Relaxed structures from a DFT study of an interstitial N2 molecule in amorphous In-Ga oxide (In:Ga = 3:1)

They can include metastable forms and reference structures, such as a clean host or a free molecule. Learned potentials proposed many of the starting structures, and made any amorphous part.

A periodic cell (Ga18In54N2O108), relaxed in r2SCAN:
182
Lattice="13.3473 0 0 0 13.3473 0 0 0 13.3473" pbc="T T T"
In 10.16 4.396 0.026
In 8.522 12.137 0.1
O 10.251 0.261 0.284
O 3.662 4.841 0.295
In 7.965 7.029 0.285
Ga 5.545 5.152 0.532
O 7.333 0.582 0.599
O 4.37 0.638 0.824
In 3.789 2.698 0.841
O 1.895 1.626 0.857
O 5.821 3.377 0.948
In 10.408 9.782 0.874
In 0.32 10.973 0.856
In 1.95 5.833 1.157
O 6.947 11.135 1.211
O 9.389 5.946 1.29
O 0.09 6.861 1.334
In 3.102 9.107 1.268
In 0.107 2.553 1.53
O 11.581 3.891 1.456
O 6.335 6.45 1.569
In 2.605 13.134 1.653
O 8.91 8.589 1.756
In 7.449 2.327 1.907
O 9.578 11.584 1.871
O 5.095 9.307 2.028
O 3.268 11.16 2.012
O 1.278 9.46 2.219
O 12.004 10.09 2.156
Ga 10.416 13.335 2.202
O 3.161 7.167 2.273
O 11.867 1.328 2.399
O 1.059 4.415 2.46
O 0.773 12.282 2.494
Ga 9.557 7.095 2.73
O 9.125 1.186 2.821
In 12.486 5.34 2.799
In 13.004 8.313 2.92
In 8.04 10.342 2.876
O 3.651 3.034 2.962
O 8.466 3.821 3.037
O 11.33 7.084 3.038
In 5.094 11.311 3.032
In 5.568 7.544 3.144
In 10.399 2.799 3.257
O 1.026 1.878 3.43
O 3.93 13.299 3.503
O 6.35 1.654 3.63
O 11.355 12.547 3.738
Ga 4.54 1.693 3.773
In 1.82 10.858 3.79
In 13.151 0.329 3.882
Ga 11.467 10.758 3.912
O 6.874 11.795 3.9
Ga 7.598 5.111 4.015
O 6.914 8.941 3.982
O 5.825 5.603 4.143
O 8.485 6.736 4.144
O 11.835 3.924 4.209
In 2.455 7.089 4.233
O 9.72 10.158 4.197
In 1.993 3.477 4.266
O 0.407 6.664 4.258
O 12.963 9.82 4.571
O 3.831 10.925 4.77
O 4.324 7.743 4.947
In 7.121 0.22 4.95
O 2.061 9.068 5.069
O 1.479 12.532 5.123
O 2.806 5.245 5.195
N 11.352 7.846 5.472
N 10.316 8.188 5.548
O 3.845 1.773 5.563
O 10.111 2.176 5.573
O 7.958 4.577 5.732
In 3.571 12.898 5.661
In 7.545 8.161 5.756
Ga 3.972 9.397 5.801
Ga 9.33 10.963 5.8
O 12.496 0.855 5.851
O 8.765 12.7 5.912
In 4.765 5.705 5.966
O 0.736 3.621 6.113
Ga 0.564 9.233 6.148
Ga 8.598 2.97 6.185
In 12.012 3.081 6.17
In 0.278 5.772 6.242
O 11.049 11.268 6.328
O 5.572 12.876 6.326
O 7.187 1.793 6.467
O 5.739 9.556 6.539
In 10.64 0.167 6.574
O 11.631 5.294 6.669
O 6.315 6.896 6.9
O 8.318 9.906 6.897
In 0.492 12.742 6.934
O 0.433 7.705 7.135
In 5.012 2.229 7.207
O 0.394 10.601 7.333
O 8.944 7.045 7.366
In 6.493 11.312 7.443
O 5.502 4.275 7.477
O 3.328 9.352 7.58
In 7.635 5.373 7.665
Ga 10.684 6.43 7.702
O 3.844 6.484 7.822
O 2.695 12.42 7.765
O 8.736 3.51 7.987
O 0.997 1.127 8.056
O 0.891 5.274 8.222
In 5.157 8.309 8.213
In 11.829 10.654 8.205
O 12.12 12.749 8.208
O 11.939 2.695 8.316
In 1.293 3.233 8.326
O 11.224 8.191 8.253
O 9.726 0.809 8.401
In 7.781 1.477 8.571
O 3.241 2.28 8.633
In 8.991 8.823 8.676
Ga 3.246 10.839 8.675
Ga 2.295 6.279 8.785
O 5.783 1.387 8.931
O 7.469 12.525 8.917
O 5.043 11.144 9
Ga 2.472 0.464 9.068
In 13.089 7.959 9.218
O 6.975 8.845 9.209
O 10.357 5.496 9.277
In 4.96 5.281 9.37
O 10.05 10.646 9.375
In 12.672 0.985 9.482
In 10.345 3.388 9.469
O 7.084 5.818 9.661
O 1.669 7.641 9.792
In 9.512 12.607 9.824
O 2.949 4.922 9.92
O 12.7 9.934 10.1
O 4.67 7.496 10.204
O 2.5 10.35 10.267
In 5.752 12.648 10.281
O 0.55 2.652 10.353
O 8.502 2.671 10.421
O 0.988 13.165 10.394
O 3.661 0.186 10.461
In 4.542 2.149 10.535
O 9.551 8.115 10.578
O 11.161 0.316 10.786
O 5.539 3.903 10.797
Ga 10.468 6.528 10.806
In 6.702 7.598 10.847
O 12.302 6.888 10.916
In 2.903 8.446 11.247
In 10.866 9.691 11.22
In 7.536 4.402 11.298
In 0.869 11.185 11.275
O 11.166 3.659 11.523
O 8.368 12.936 11.486
O 6.064 1.079 11.62
Ga 12.886 3.164 11.821
In 2.37 4.6 11.834
O 9.256 5.714 11.948
O 3.091 2.574 12.026
In 1.725 0.889 12.142
In 8.218 1.501 12.164
O 5.66 11.788 12.238
O 6.528 5.865 12.425
Ga 11.695 0.056 12.53
O 1.934 6.701 12.47
O 7.213 8.611 12.536
O 9.578 10.604 12.521
O 12.43 11.675 12.605
In 13.313 7.611 12.674
O 1.09 9.473 12.683
O 12.947 1.476 12.757
O 4.071 8.978 12.819
O 0.639 4.136 12.94
O 11.499 8.595 12.917
O 1.738 12.309 13.079
Ga 5.713 0.054 13.152
O 8.411 3.248 13.245
In 5.834 9.952 13.304

A periodic cell (Ga18In54N2O108), relaxed in HSE06:
182
Lattice="13.3473 0 0 0 13.3473 0 0 0 13.3473" pbc="T T T"
In 10.143 4.389 0.014
In 8.566 12.148 0.103
O 10.301 0.233 0.294
O 3.649 4.824 0.311
In 7.931 7.016 0.292
Ga 5.537 5.135 0.539
O 7.332 0.58 0.599
O 4.37 0.636 0.829
In 10.405 9.768 0.85
O 1.894 1.623 0.886
In 3.784 2.688 0.87
In 0.343 10.975 0.856
O 5.809 3.369 0.981
In 1.94 5.853 1.149
O 7.02 11.088 1.152
O 9.367 5.946 1.27
O 0.087 6.87 1.323
In 3.121 9.108 1.3
O 11.573 3.906 1.442
In 0.104 2.56 1.535
O 6.291 6.467 1.557
O 8.924 8.584 1.748
In 2.625 13.119 1.658
In 7.444 2.309 1.927
O 9.607 11.572 1.871
O 5.109 9.313 2.045
O 3.275 11.151 2.042
O 12.013 10.068 2.114
O 1.284 9.469 2.219
Ga 10.445 13.341 2.194
O 3.128 7.175 2.276
O 11.883 1.348 2.404
O 1.048 4.432 2.44
O 0.793 12.283 2.497
Ga 9.562 7.086 2.713
O 9.156 1.206 2.782
In 12.476 5.339 2.793
In 13.012 8.306 2.906
In 8.053 10.348 2.86
O 3.644 3.006 2.993
O 8.451 3.811 3.042
O 11.337 7.08 3.017
In 5.075 11.287 3.08
In 10.397 2.809 3.246
In 5.596 7.554 3.161
O 0.993 1.921 3.449
O 3.922 13.287 3.523
O 6.35 1.619 3.643
O 11.398 12.537 3.697
Ga 4.542 1.672 3.802
Ga 11.46 10.749 3.837
In 1.812 10.861 3.798
O 6.87 11.811 3.833
In 13.164 0.34 3.878
Ga 7.611 5.111 4.03
O 6.939 8.946 3.988
O 8.491 6.733 4.127
In 1.974 3.515 4.242
O 11.802 3.944 4.205
O 5.843 5.629 4.157
In 2.448 7.094 4.235
O 9.727 10.177 4.198
O 0.41 6.659 4.264
O 12.933 9.806 4.55
O 3.814 10.912 4.79
O 4.312 7.751 4.938
In 7.094 0.188 4.974
O 2.04 9.068 5.07
O 1.486 12.531 5.129
O 2.826 5.25 5.171
N 11.341 7.832 5.466
N 10.312 8.176 5.538
O 3.896 1.718 5.603
O 10.108 2.186 5.589
O 7.956 4.566 5.742
In 3.58 12.88 5.684
O 12.483 0.849 5.838
In 7.53 8.177 5.769
Ga 3.959 9.387 5.818
Ga 9.338 10.976 5.799
O 8.779 12.713 5.864
In 4.765 5.722 5.963
O 0.72 3.64 6.098
Ga 0.53 9.235 6.132
Ga 8.587 2.958 6.202
In 12.003 3.089 6.16
In 0.266 5.783 6.254
O 5.588 12.787 6.319
O 11.021 11.307 6.383
O 7.18 1.779 6.479
In 10.634 0.179 6.584
O 5.732 9.539 6.554
O 11.64 5.297 6.685
O 6.319 6.896 6.893
O 8.317 9.912 6.89
In 0.488 12.755 6.922
O 0.409 7.714 7.134
In 5.013 2.263 7.231
O 0.365 10.611 7.305
O 8.944 7.044 7.37
O 5.486 4.294 7.467
In 6.488 11.277 7.486
O 3.333 9.347 7.59
In 7.635 5.381 7.659
Ga 10.683 6.432 7.709
O 3.861 6.486 7.843
O 2.696 12.416 7.774
O 1.006 1.132 8.048
O 8.715 3.511 7.998
O 0.958 5.263 8.192
In 5.156 8.301 8.223
In 11.831 10.699 8.224
O 12.152 12.772 8.21
O 11.877 2.664 8.295
In 1.304 3.228 8.302
O 11.221 8.181 8.257
O 9.686 0.754 8.398
In 7.774 1.468 8.577
O 3.235 2.295 8.646
In 9.002 8.824 8.666
Ga 3.238 10.833 8.681
Ga 2.312 6.291 8.816
O 5.787 1.412 8.929
O 5.033 11.113 9.02
O 7.437 12.505 8.958
Ga 2.471 0.469 9.071
In 13.089 7.988 9.214
O 6.988 8.829 9.194
O 10.361 5.492 9.277
In 4.965 5.269 9.369
O 10.047 10.65 9.375
In 12.679 1.001 9.476
In 10.335 3.398 9.472
O 7.066 5.821 9.654
O 1.662 7.652 9.802
In 9.5 12.597 9.847
O 2.976 4.963 9.967
O 12.69 9.949 10.09
O 4.669 7.528 10.213
O 0.51 2.687 10.303
O 2.48 10.351 10.268
In 5.722 12.625 10.292
O 3.695 0.18 10.425
O 8.499 2.677 10.421
O 1.016 13.196 10.413
In 4.543 2.139 10.544
O 9.556 8.113 10.56
O 11.184 0.293 10.769
O 5.555 3.884 10.773
Ga 10.473 6.529 10.799
In 6.696 7.599 10.831
O 12.303 6.91 10.906
In 10.864 9.67 11.201
In 7.54 4.411 11.284
In 2.895 8.46 11.262
In 0.875 11.201 11.28
O 11.163 3.659 11.521
O 8.397 12.962 11.511
O 6.051 1.06 11.625
Ga 12.887 3.175 11.801
In 2.381 4.592 11.853
O 9.261 5.704 11.931
O 3.084 2.553 12.03
In 1.714 0.89 12.181
In 8.157 1.518 12.153
O 5.643 11.783 12.246
O 6.526 5.836 12.433
Ga 11.715 0.057 12.512
O 1.93 6.704 12.478
O 7.186 8.58 12.53
O 9.627 10.63 12.504
O 12.492 11.702 12.606
O 12.962 1.488 12.737
In 13.312 7.622 12.667
O 1.073 9.481 12.668
O 4.049 9.014 12.838
O 0.646 4.132 12.915
O 11.494 8.59 12.896
O 1.771 12.315 13.093
Ga 5.715 0.04 13.164
O 8.402 3.246 13.231
In 5.838 9.949 13.298
